Relaxed point defects in AlN (Fm-3m)

Each is one defect in a periodic cell, named by the atoms that it adds and removes. Nearby atoms may have rearranged, and its site needn't be the most stable one. Unless it was free, the lattice is the bulk crystal's, which may come from another functional.

Ca in place of one Al atom (Al38CaN39, charge -1), loosely relaxed in r2SCAN:
78
Lattice="-6.0568 4.0379 6.0568 -6.0568 -6.0568 4.0379 6.0568 4.0379 6.0568" pbc="T T T"
N -2.02 -2.024 2.016
Al -2.029 -0.001 2.025
N 0.002 -0.001 2.188
Al -4.024 -4.029 4.032
N -4.022 -2.007 4.029
Al -2.02 -2.016 4.032
Al -4.034 -0.001 4.039
N -2.031 0.002 4.047
N -4.035 2.016 4.03
Al -2.016 2.017 4.037
N 0.001 2.038 4.045
Al 2.017 2.018 4.037
Al 0.001 0.005 4.069
Al -4.034 -2.022 6.047
N -2.032 -2.025 6.039
N 0 0.007 6.041
Al -6.055 -4.029 6.062
N -4.034 -4.038 6.055
N -6.056 -2.008 6.061
Al -6.057 -0.036 6.059
N -4.023 -0.016 6.057
Al -2.021 -0.007 6.054
N -6.056 1.844 6.053
Al -4.026 2.006 6.053
N -2.004 2.001 6.054
Al 0 2.013 6.051
N 2.005 2.002 6.053
Al -1.984 4.036 6.052
N 0.001 2.029 8.049
N -8.061 -2.022 8.056
Al -6.056 -2.02 8.066
N -4.051 -2.022 8.056
Al -2.029 -2.022 8.06
Al -8.072 -0.006 8.072
N -6.056 -0.014 8.093
Al -4.04 -0.005 8.072
N -2.021 0.001 8.07
Al 0.001 0.008 8.062
Al -6.056 2.007 8.082
N -4.034 2.015 8.073
Al -2.015 2.021 8.07
Al 2.017 2.021 8.071
Al -4.025 4.037 8.082
N -2.003 4.037 8.087
Al 0.002 4.035 8.076
N 2.006 4.037 8.087
N -9.921 -2.021 10.09
N -6.056 -2.021 10.09
Al -4.072 -2.021 10.091
N -2.191 -2.02 10.09
N -8.059 0.013 10.089
Al -6.055 0.002 10.092
N -4.05 0.013 10.089
Al -2.028 0.01 10.09
N 0.002 0.172 10.09
N -6.056 2.008 10.102
Al -4.035 2.022 10.089
N -2.032 2.032 10.086
Al 0.001 2.053 10.083
N -4.023 4.041 10.104
Al -2.02 4.038 10.096
N 0.001 4.024 10.081
Al 0 6.046 10.081
N -2.021 6.054 10.087
Al -8.071 -0.002 12.106
N -6.055 -0.024 12.098
Al -4.039 -0.003 12.106
N -2.02 -0.001 12.112
Al -6.056 2.009 12.074
N -4.023 2.012 12.096
Al -2.02 2.016 12.104
Al -4.036 4.031 12.11
N -2.033 4.022 12.114
Al -2.03 6.045 12.11
N -6.056 2.017 13.955
Al -4.026 2.016 14.118
N -4.034 4.039 14.127
Ca -6.056 2.018 16.147
